Relaxed structures: C2/c Y2SiO5(10-1) on P-4m2 InGaSb2(100) [zincblende (110)]

2 cells of Y2SiO5(10-1) on 6 of InGaSb2(100), with [101] along [001]; the film is strained by +2.3% and −0.5% in the plane and −0.5% along its normal. The learned potential PET-MAD placed the film on the substrate, for up to three pairs of terminations. DFT then relaxed up to 6 Å on each side of the interface, with the rest of the substrate held and the rest of the film rigid, and the same atoms of each slab alone.

The interface (Ga30In30O160Sb60Si32Y64), relaxed in r2SCAN+rVV10:
376
Lattice="0 12.7764 0 -13.3339 0 0 0 0 56" pbc="T T F"
Sb -11.119 4.46 7.21
Sb -6.674 4.46 7.21
Sb -2.229 4.46 7.21
Sb -11.119 10.848 7.21
Sb -6.674 10.848 7.21
Sb -2.229 10.848 7.21
In -8.896 5.939 7.96
In -4.452 5.939 7.96
In -0.007 5.939 7.96
In -8.896 12.327 7.96
In -4.452 12.327 7.96
In -0.007 12.327 7.96
Ga -11.106 3.246 9.592
Ga -6.662 3.246 9.592
Ga -2.217 3.246 9.592
Ga -11.106 9.634 9.592
Ga -6.662 9.634 9.592
Ga -2.217 9.634 9.592
Sb -13.331 1.752 9.652
Sb -8.886 1.752 9.652
Sb -4.441 1.752 9.652
Sb -13.331 8.14 9.652
Sb -8.886 8.14 9.652
Sb -4.441 8.14 9.652
In -8.889 0 11.869
In -4.445 0 11.869
In 0 0 11.869
Sb -11.112 4.681 11.869
Sb -6.667 4.681 11.869
Sb -2.222 4.681 11.869
In -8.889 6.388 11.869
In -4.445 6.388 11.869
In 0 6.388 11.869
Sb -11.112 11.069 11.869
Sb -6.667 11.069 11.869
Sb -2.222 11.069 11.869
Sb -8.889 1.708 14.092
Sb -4.445 1.708 14.092
Sb 0 1.708 14.092
Ga -11.112 3.194 14.092
Ga -6.667 3.194 14.092
Ga -2.222 3.194 14.092
Sb -8.889 8.096 14.092
Sb -4.445 8.096 14.092
Sb 0 8.096 14.092
Ga -11.112 9.582 14.092
Ga -6.667 9.582 14.092
Ga -2.222 9.582 14.092
In -8.889 0 16.314
In -4.445 0 16.314
In 0 0 16.314
Sb -11.112 4.681 16.314
Sb -6.667 4.681 16.314
Sb -2.222 4.681 16.314
In -8.889 6.388 16.314
In -4.445 6.388 16.314
In 0 6.388 16.314
Sb -11.112 11.069 16.314
Sb -6.667 11.069 16.314
Sb -2.222 11.069 16.314
Sb -8.889 1.708 18.537
Sb -4.445 1.708 18.537
Sb 0 1.708 18.537
Ga -11.112 3.194 18.537
Ga -6.667 3.194 18.537
Ga -2.222 3.194 18.537
Sb -8.889 8.096 18.537
Sb -4.445 8.096 18.537
Sb 0 8.096 18.537
Ga -11.112 9.582 18.537
Ga -6.667 9.582 18.537
Ga -2.222 9.582 18.537
In -8.889 0 20.759
In -4.445 0 20.759
In 0 0 20.759
Sb -11.112 4.681 20.759
Sb -6.667 4.681 20.759
Sb -2.222 4.681 20.759
In -8.889 6.388 20.759
In -4.445 6.388 20.759
In 0 6.388 20.759
Sb -11.112 11.069 20.759
Sb -6.667 11.069 20.759
Sb -2.222 11.069 20.759
Ga -6.664 3.135 22.92
Ga -11.121 9.524 22.92
Sb -8.929 1.731 22.953
Sb -4.423 1.689 23.046
Sb -0.007 1.654 23.021
Ga -11.159 3.224 22.976
Ga -2.195 3.194 22.987
Sb -4.445 8.041 23.022
Sb -8.857 8.12 22.954
Sb -0.028 8.078 23.045
Ga -6.626 9.612 22.976
Ga -2.257 9.582 22.987
Sb -6.731 4.549 25.134
Sb -11.151 4.878 25.136
In -4.468 6.162 25.147
Sb -11.062 10.938 25.134
Sb -6.638 11.267 25.134
In -13.325 12.552 25.147
In -9.007 0.032 25.167
Sb -2.087 4.679 25.233
In -8.784 6.421 25.17
Sb -2.37 11.065 25.235
In -4.394 0.247 25.5
In -0.061 6.635 25.498
Ga -11.045 2.738 26.625
Ga -6.747 9.129 26.625
Ga -6.85 3.006 27.317
Ga -1.748 2.975 27.291
Ga -10.949 9.396 27.319
Ga -2.714 9.36 27.293
Sb -13.074 1.341 27.434
Sb -4.722 7.727 27.434
Sb -9.013 1.437 27.611
Sb -8.782 7.831 27.611
Sb -4.351 1.906 27.81
Sb -0.111 8.29 27.812
O -1.127 4.046 28.814
O -7.545 4.082 28.788
O -3.337 10.432 28.814
O -10.256 10.472 28.791
O -11.851 4.793 29.311
O -5.949 11.173 29.307
Y -9.679 4.873 29.411
Y -8.12 11.258 29.41
Y -3.061 4.93 29.512
Y -1.406 11.324 29.509
O -5.181 5.002 29.628
O -12.62 11.392 29.627
Si -13.27 4.313 29.959
Si -4.529 10.699 29.957
Si -6.599 4.386 30.108
Si -11.203 10.775 30.109
O -7.804 0.378 30.179
O -1.3 0.47 30.222
O -9.995 6.77 30.18
O -3.168 6.853 30.221
Y -12.392 0.808 30.6
Y -5.681 0.796 30.593
Y -12.12 7.184 30.595
Y -5.409 7.195 30.6
O -0.475 5.631 30.785
O -7.27 5.683 30.832
O -3.993 12.019 30.782
O -10.534 12.072 30.836
O -13.071 3.023 30.925
O -4.727 9.409 30.926
O -6.419 3.05 31.001
O -11.385 9.439 31.002
O -9.547 4.358 31.538
O -8.254 10.746 31.538
O -2.852 4.382 31.618
O -1.616 10.772 31.616
O -10.592 1.849 31.759
O -3.966 1.865 31.825
O -7.208 8.237 31.76
O -0.503 8.254 31.824
Y -8.895 0.273 32.064
Y -2.315 0.258 32.095
Y -2.153 6.646 32.095
Y -8.906 6.661 32.066
Si -9.974 3.151 32.528
Si -7.827 9.539 32.528
O -13.27 0.617 32.554
O -6.583 0.611 32.565
Si -3.308 3.161 32.576
O -11.218 7 32.567
O -4.531 7.005 32.555
Si -1.161 9.55 32.573
Y -13.095 2.79 33.227
Y -4.706 9.178 33.228
O -8.687 2.498 33.327
O -2.02 2.481 33.343
Y -6.405 2.785 33.263
O -9.114 8.886 33.326
O -2.448 8.872 33.342
Y -11.396 9.174 33.264
O -11.042 3.686 33.635
O -6.759 10.075 33.635
O -4.359 3.69 33.697
O -0.109 10.079 33.694
O -6.804 4.955 33.948
O -0.153 4.965 33.929
O -4.315 11.355 33.931
O -10.998 11.344 33.951
O -9.166 6.086 34.331
O -2.502 6.095 34.349
O -8.636 12.476 34.332
Y -11.419 5.827 34.396
Y -4.751 5.841 34.397
Y -13.051 12.229 34.397
Y -6.383 12.215 34.395
O -1.966 12.485 34.351
O -13.252 1.622 35.144
O -6.585 1.622 35.144
Si -7.85 5.458 35.09
Si -1.183 5.458 35.09
O -11.214 8.01 35.145
O -4.548 8.01 35.145
Si -9.951 11.847 35.093
Si -3.284 11.847 35.093
Y -8.874 1.991 35.627
Y -2.207 1.991 35.627
Y -8.926 8.381 35.627
Y -2.259 8.381 35.627
O -10.554 0.403 35.834
O -3.887 0.403 35.834
O -7.245 6.793 35.828
O -0.578 6.793 35.828
O -8.211 4.224 36.072
O -1.544 4.224 36.072
O -9.588 10.611 36.071
O -2.921 10.611 36.071
O -11.546 5.53 36.64
O -4.88 5.53 36.64
O -12.921 11.917 36.64
O -6.254 11.917 36.64
O -10.579 2.961 36.88
O -3.912 2.961 36.88
O -7.222 9.348 36.879
O -0.555 9.348 36.879
Y -12.259 1.371 37.085
Y -5.592 1.371 37.085
Y -12.208 7.763 37.086
Y -5.541 7.763 37.086
O -7.88 1.742 37.567
O -1.213 1.742 37.567
Si -11.182 4.295 37.62
Si -4.515 4.295 37.62
O -9.921 8.132 37.567
O -3.254 8.132 37.567
Si -13.286 10.682 37.62
Si -6.619 10.682 37.62
Y -8.076 3.927 38.321
Y -1.409 3.927 38.321
Y -9.726 10.316 38.319
Y -3.059 10.316 38.319
O -12.487 3.656 38.387
O -5.82 3.656 38.387
O -11.982 10.042 38.388
O -5.316 10.042 38.388
O -10.138 4.803 38.765
O -3.471 4.803 38.765
O -7.665 11.191 38.763
O -0.998 11.191 38.763
O -7.662 6.097 38.988
O -0.995 6.097 38.988
O -10.14 12.484 38.984
O -3.473 12.484 38.984
Y -8.077 0.583 39.432
Y -1.41 0.583 39.432
O -12.489 0.854 39.365
O -5.822 0.854 39.365
Y -9.725 6.971 39.432
Y -3.058 6.971 39.432
O -11.979 7.244 39.367
O -5.312 7.244 39.367
Si -11.183 0.215 40.131
Si -4.516 0.215 40.131
Si -13.285 6.604 40.133
Si -6.618 6.604 40.133
O -7.881 2.767 40.185
O -1.214 2.767 40.185
O -9.919 9.155 40.185
O -3.252 9.155 40.185
Y -12.26 3.138 40.667
Y -5.593 3.138 40.667
Y -12.207 9.524 40.667
Y -5.541 9.524 40.667
O -10.579 1.55 40.868
O -3.912 1.55 40.868
O -7.22 7.936 40.874
O -0.553 7.936 40.874
O -12.922 5.368 41.111
O -6.255 5.368 41.111
O -11.544 11.757 41.112
O -4.878 11.757 41.112
O -8.213 0.287 41.68
O -1.546 0.287 41.68
O -9.588 6.674 41.68
O -2.921 6.674 41.68
O -10.555 4.105 41.92
O -3.888 4.105 41.92
O -7.245 10.495 41.92
O -0.578 10.495 41.92
Y -8.875 2.519 42.126
Y -2.208 2.519 42.126
Y -8.926 8.905 42.125
Y -2.259 8.905 42.125
O -13.254 2.889 42.607
O -6.587 2.889 42.607
O -11.214 9.276 42.607
O -4.547 9.276 42.607
Si -9.953 5.439 42.66
Si -3.286 5.439 42.66
Si -7.849 11.828 42.66
Si -1.182 11.828 42.66
O -8.649 4.798 43.428
O -1.982 4.798 43.428
Y -13.059 5.073 43.359
Y -6.392 5.073 43.359
O -9.153 11.189 43.427
O -2.486 11.189 43.427
Y -11.409 11.461 43.361
Y -4.742 11.461 43.361
O -11.007 5.944 43.787
O -4.34 5.944 43.787
O -6.796 12.333 43.789
O -0.129 12.333 43.789
O -6.761 7.249 44.047
O -0.094 7.249 44.047
O -11.044 0.86 44.054
O -4.377 0.86 44.054
O -8.693 2.026 44.408
O -2.026 2.026 44.408
O -9.111 8.413 44.407
O -2.444 8.413 44.407
Y -13.101 1.701 44.524
Y -6.434 1.701 44.524
Y -11.369 8.09 44.523
Y -4.702 8.09 44.523
Si -9.977 1.353 45.178
Si -3.311 1.353 45.178
O -13.279 3.89 45.211
O -6.612 3.89 45.211
Si -7.824 7.74 45.174
Si -1.157 7.74 45.174
O -11.188 10.278 45.211
O -4.521 10.278 45.211
Y -8.97 4.239 45.715
Y -2.303 4.239 45.715
Y -8.828 10.63 45.714
Y -2.161 10.63 45.714
O -10.585 2.607 46.026
O -3.918 2.607 46.026
O -7.214 8.994 46.022
O -0.547 8.994 46.022
O -9.541 0.097 46.092
O -2.874 0.097 46.092
O -8.258 6.484 46.088
O -1.591 6.484 46.088
O -13.006 1.471 46.807
O -6.339 1.471 46.807
O -10.714 5.227 46.783
O -4.047 5.227 46.783
O -11.455 7.86 46.806
O -4.788 7.86 46.806
O -7.082 11.614 46.78
O -0.415 11.614 46.78
Y -12.435 3.74 47.136
Y -5.768 3.74 47.136
Y -12.029 10.127 47.137
Y -5.362 10.127 47.137
O -7.923 4.16 47.632
O -1.256 4.16 47.632
O -9.876 10.546 47.631
O -3.209 10.546 47.631
Si -6.666 0.139 47.721
Si 0.001 0.139 47.721
Si -11.131 6.529 47.722
Si -4.464 6.529 47.722
Y -8.015 6.155 48.22
Y -1.348 6.155 48.22
Y -9.783 12.54 48.223
Y -3.116 12.54 48.223
O -12.522 5.934 48.373
O -5.855 5.934 48.373
O -11.944 12.319 48.375
O -5.277 12.319 48.375
O -7.832 0.436 48.789
O -1.165 0.436 48.789
O -9.966 6.827 48.791
O -3.299 6.827 48.791

The interface (Ga30In30O160Sb60Si32Y64), relaxed in r2SCAN+rVV10:
376
Lattice="0 12.7764 0 -13.3339 0 0 0 0 56" pbc="T T F"
Sb -8.892 1.559 6.899
Sb -4.447 1.559 6.899
Sb -0.003 1.559 6.899
Sb -8.892 7.947 6.899
Sb -4.447 7.947 6.899
Sb -0.003 7.947 6.899
Ga -11.115 2.757 7.76
Ga -6.67 2.757 7.76
Ga -2.225 2.757 7.76
Ga -11.115 9.146 7.76
Ga -6.67 9.146 7.76
Ga -2.225 9.146 7.76
In -13.331 0.079 9.332
In -8.887 0.079 9.332
In -4.442 0.079 9.332
In -13.331 6.468 9.332
In -8.887 6.468 9.332
In -4.442 6.468 9.332
Sb -11.112 4.736 9.492
Sb -6.668 4.736 9.492
Sb -2.223 4.736 9.492
Sb -11.112 11.124 9.492
Sb -6.668 11.124 9.492
Sb -2.223 11.124 9.492
Sb -8.889 1.708 11.66
Sb -4.445 1.708 11.66
Sb 0 1.708 11.66
Ga -11.112 3.194 11.66
Ga -6.667 3.194 11.66
Ga -2.222 3.194 11.66
Sb -8.889 8.096 11.66
Sb -4.445 8.096 11.66
Sb 0 8.096 11.66
Ga -11.112 9.582 11.66
Ga -6.667 9.582 11.66
Ga -2.222 9.582 11.66
In -8.889 0 13.882
In -4.445 0 13.882
In 0 0 13.882
Sb -11.112 4.681 13.882
Sb -6.667 4.681 13.882
Sb -2.222 4.681 13.882
In -8.889 6.388 13.882
In -4.445 6.388 13.882
In 0 6.388 13.882
Sb -11.112 11.069 13.882
Sb -6.667 11.069 13.882
Sb -2.222 11.069 13.882
Sb -8.889 1.708 16.104
Sb -4.445 1.708 16.104
Sb 0 1.708 16.104
Ga -11.112 3.194 16.104
Ga -6.667 3.194 16.104
Ga -2.222 3.194 16.104
Sb -8.889 8.096 16.104
Sb -4.445 8.096 16.104
Sb 0 8.096 16.104
Ga -11.112 9.582 16.104
Ga -6.667 9.582 16.104
Ga -2.222 9.582 16.104
In -8.889 0 18.327
In -4.445 0 18.327
In 0 0 18.327
Sb -11.112 4.681 18.327
Sb -6.667 4.681 18.327
Sb -2.222 4.681 18.327
In -8.889 6.388 18.327
In -4.445 6.388 18.327
In 0 6.388 18.327
Sb -11.112 11.069 18.327
Sb -6.667 11.069 18.327
Sb -2.222 11.069 18.327
Sb -8.889 1.708 20.549
Sb -4.445 1.708 20.549
Sb 0 1.708 20.549
Ga -11.112 3.194 20.549
Ga -6.667 3.194 20.549
Ga -2.222 3.194 20.549
Sb -8.889 8.096 20.549
Sb -4.445 8.096 20.549
Sb 0 8.096 20.549
Ga -11.112 9.582 20.549
Ga -6.667 9.582 20.549
Ga -2.222 9.582 20.549
Sb -11.057 4.68 22.723
Sb -2.277 4.692 22.745
In 0 6.302 22.709
Sb -2.293 11.128 22.696
Sb -11.065 11.155 22.68
Sb -6.659 4.632 22.81
In -8.822 6.42 22.804
In -4.504 6.434 22.84
Sb -6.642 11.111 22.768
In -0.024 12.753 22.759
In -8.826 0.079 22.853
In -4.483 0.124 22.884
Sb -0.004 8.208 24.776
Ga -11.083 9.602 24.797
Ga -2.304 9.568 24.814
Ga -11.065 3.101 24.851
Sb -0.033 1.738 24.969
Ga -2.244 3.26 24.987
Sb -8.791 8.268 24.978
Sb -4.533 8.15 25.098
Ga -6.594 9.876 25.137
Sb -8.848 1.675 25.186
Sb -4.458 1.788 25.206
Ga -6.707 3.312 25.164
In -8.863 6.07 26.647
In -13.266 6.204 26.619
In -0.047 12.369 26.72
Sb -11.13 4.533 27.024
Sb -11.14 10.817 27.105
Sb -2.136 4.69 27.192
In -4.48 6.203 27.158
Sb -2.195 10.704 27.153
In -4.305 12.525 27.188
In -8.947 12.516 27.303
Sb -6.726 4.554 27.533
Sb -6.619 10.956 27.582
O -4.06 6.325 29.433
O -2.414 2.333 29.466
O -9.739 12.576 29.475
O -3.599 12.624 29.502
O -8.833 2.399 29.569
O -10.588 6.194 29.72
O -5.226 8.812 29.905
Y -10.309 4.028 30.017
Y -3.545 4.116 30.025
O -11.987 8.667 29.961
Y -10.271 10.32 30.128
Y -3.568 10.378 30.067
Si -2.748 1.006 30.306
Si -9.247 1.069 30.383
O -12.365 3.542 30.435
O -5.557 3.557 30.42
O -8.182 10.015 30.387
O -1.475 10.035 30.419
Si -4.52 7.471 30.495
Si -11.181 7.394 30.602
O -1.39 0.43 31.034
Y -12.712 1.524 31.15
Y -7.596 8.015 31.109
Y -0.86 8.039 31.093
Y -5.968 1.525 31.154
O -10.481 1.586 31.347
O -3.204 8.073 31.28
O -9.905 8.171 31.32
O -8.019 0.583 31.358
O -3.752 1.544 31.493
O -5.618 6.871 31.547
O -8.126 5.735 31.745
O -1.468 5.716 31.665
O -12.257 6.874 31.727
O -12.296 12.054 31.8
O -5.643 12.057 31.841
Y -12.772 4.77 32.236
Y -6.097 4.78 32.219
O -3.284 10.967 32.25
Y -7.706 11.24 32.179
Y -1.044 11.234 32.175
O -10.461 4.492 32.29
O -3.785 4.566 32.263
O -9.946 10.984 32.265
Si -9.122 5.215 32.934
Si -2.43 5.246 32.906
O -12.555 2.551 33.01
O -5.864 2.598 33.003
O -7.786 9.035 32.971
O -1.122 9.038 32.975
Si -11.275 11.611 33.001
Si -4.601 11.603 33.012
Y -10.199 2.301 33.499
Y -3.526 2.334 33.529
Y -10.152 8.673 33.527
Y -3.457 8.677 33.499
O -8.434 3.888 33.623
O -1.747 3.906 33.58
O -11.831 10.267 33.743
O -5.147 10.255 33.756
O -9.467 6.434 33.94
O -2.741 6.455 33.928
O -10.919 0.077 33.959
O -4.232 0.06 33.979
O -12.805 5.15 34.504
O -6.132 5.153 34.494
O -7.538 11.555 34.476
O -0.868 11.56 34.474
O -8.501 1.333 34.744
O -1.823 1.336 34.732
O -11.83 7.729 34.776
O -5.159 7.714 34.751
Y -6.858 9.312 34.95
Y -0.191 9.312 34.95
Y -6.807 2.921 34.95
Y -0.14 2.921 34.95
O -11.186 2.552 35.432
O -4.519 2.552 35.432
O -9.146 8.942 35.432
O -2.479 8.942 35.432
Si -7.885 0.002 35.484
Si -1.218 0.002 35.484
Si -12.448 6.389 35.484
Si -5.781 6.389 35.484
Y -10.991 0.368 36.184
Y -4.324 0.368 36.184
Y -9.342 6.756 36.185
Y -2.675 6.756 36.185
O -13.248 0.642 36.252
O -6.581 0.642 36.252
O -7.085 7.028 36.252
O -0.418 7.028 36.252
O -11.404 5.881 36.63
O -4.737 5.881 36.63
O -8.93 12.269 36.628
O -2.263 12.269 36.628
O -11.406 10.977 36.849
O -4.739 10.977 36.849
O -8.928 4.587 36.852
O -2.261 4.587 36.852
O -13.245 3.44 37.232
O -6.578 3.44 37.232
O -7.088 9.83 37.23
O -0.421 9.83 37.23
Y -10.991 3.713 37.297
Y -4.324 3.713 37.297
Y -9.342 10.101 37.297
Y -2.675 10.101 37.297
O -11.184 1.529 38.049
O -4.518 1.529 38.049
Si -7.883 4.08 37.998
Si -1.217 4.08 37.998
O -9.147 7.917 38.05
O -2.48 7.917 38.05
Si -12.449 10.469 37.995
Si -5.782 10.469 37.995
Y -6.806 1.16 38.532
Y -0.139 1.16 38.532
Y -6.859 7.546 38.532
Y -0.192 7.546 38.532
O -8.486 2.747 38.739
O -1.819 2.747 38.739
O -11.845 9.134 38.733
O -5.178 9.134 38.733
O -7.52 5.316 38.976
O -0.853 5.316 38.976
O -12.81 11.704 38.977
O -6.143 11.704 38.977
O -10.854 4.01 39.545
O -4.186 4.01 39.545
O -9.479 10.397 39.545
O -2.812 10.397 39.545
O -8.511 0.189 39.785
O -1.844 0.189 39.785
O -11.821 6.579 39.784
O -5.154 6.579 39.784
Y -10.191 1.779 39.99
Y -3.524 1.779 39.99
Y -10.14 8.165 39.99
Y -3.474 8.165 39.99
O -12.479 1.408 40.472
O -5.812 1.408 40.472
Si -11.218 5.245 40.525
Si -4.551 5.245 40.525
O -7.853 7.795 40.472
O -1.186 7.795 40.472
Si -9.114 11.632 40.525
Si -2.447 11.632 40.525
Y -7.658 5.611 41.224
Y -0.991 5.611 41.224
Y -12.675 12 41.225
Y -6.008 12 41.225
O -9.915 5.886 41.293
O -3.248 5.886 41.293
O -10.419 12.271 41.292
O -3.752 12.271 41.292
O -12.264 4.736 41.668
O -5.597 4.736 41.668
O -8.07 11.124 41.67
O -1.403 11.124 41.67
O -8.072 3.443 41.889
O -1.405 3.443 41.889
O -12.261 9.831 41.893
O -5.594 9.831 41.893
O -10.421 2.297 42.27
O -3.754 2.297 42.27
Y -12.676 2.568 42.337
Y -6.009 2.568 42.337
O -9.912 8.683 42.272
O -3.245 8.683 42.272
Y -7.657 8.956 42.337
Y -0.991 8.956 42.337
Si -9.115 2.936 43.036
Si -2.448 2.936 43.036
Si -11.217 9.323 43.038
Si -4.55 9.323 43.038
O -12.48 0.384 43.09
O -5.813 0.384 43.09
O -7.851 6.772 43.09
O -1.184 6.772 43.09
Y -10.192 0.013 43.572
Y -3.525 0.013 43.572
Y -10.14 6.403 43.572
Y -3.473 6.403 43.572
O -8.511 1.601 43.773
O -1.844 1.601 43.773
O -11.82 7.991 43.779
O -5.153 7.991 43.779
O -10.868 10.542 44.05
O -4.202 10.542 44.05
O -9.461 4.152 44.052
O -2.794 4.152 44.052
O -12.775 2.859 44.553
O -6.109 2.859 44.553
O -7.552 9.249 44.553
O -0.885 9.249 44.553
O -11.831 5.432 44.771
O -5.163 5.432 44.771
O -8.506 11.819 44.781
O -1.839 11.819 44.781
Y -6.812 0.615 44.997
Y -0.145 0.615 44.997
Y -6.852 7.007 44.997
Y -0.185 7.007 44.997
Si -12.431 4.105 45.51
Si -5.764 4.105 45.51
Si -7.897 10.491 45.515
Si -1.23 10.491 45.515
O -11.107 0.317 45.554
O -4.44 0.317 45.554
O -9.227 6.701 45.556
O -2.561 6.701 45.556
O -7.1 4.767 46.213
O -0.433 4.767 46.213
O -13.228 11.155 46.214
O -6.561 11.155 46.214
Y -9.352 4.484 46.36
Y -2.685 4.484 46.36
Y -10.972 10.876 46.355
Y -4.305 10.876 46.355
O -11.422 3.657 46.711
O -4.755 3.657 46.711
O -8.907 10.039 46.714
O -2.24 10.039 46.714
O -13.303 1.257 47.119
O -6.636 1.257 47.119
O -7.035 7.647 47.12
O -0.368 7.647 47.12
Y -11.061 1.402 47.4
Y -4.394 1.402 47.4
O -9.028 2.432 47.386
O -2.361 2.432 47.386
Y -9.276 7.783 47.403
Y -2.609 7.783 47.403
O -11.305 8.823 47.362
O -4.638 8.823 47.362
Si -7.699 1.916 48.233
Si -1.032 1.916 48.233
O -8.896 5.74 48.154
O -2.229 5.74 48.154
Si -12.625 8.305 48.221
Si -5.958 8.305 48.221
O -11.426 12.134 48.153
O -4.759 12.134 48.153
Y -6.822 5.286 48.412
Y -0.155 5.286 48.412
Y -6.83 11.675 48.416
Y -0.163 11.675 48.416
O -6.939 3.167 48.919
O -0.272 3.167 48.919
O -6.707 9.554 48.922
O -0.04 9.554 48.922
O -8.06 0.593 49.098
O -1.393 0.593 49.098
O -12.242 6.977 49.072
O -5.575 6.977 49.072
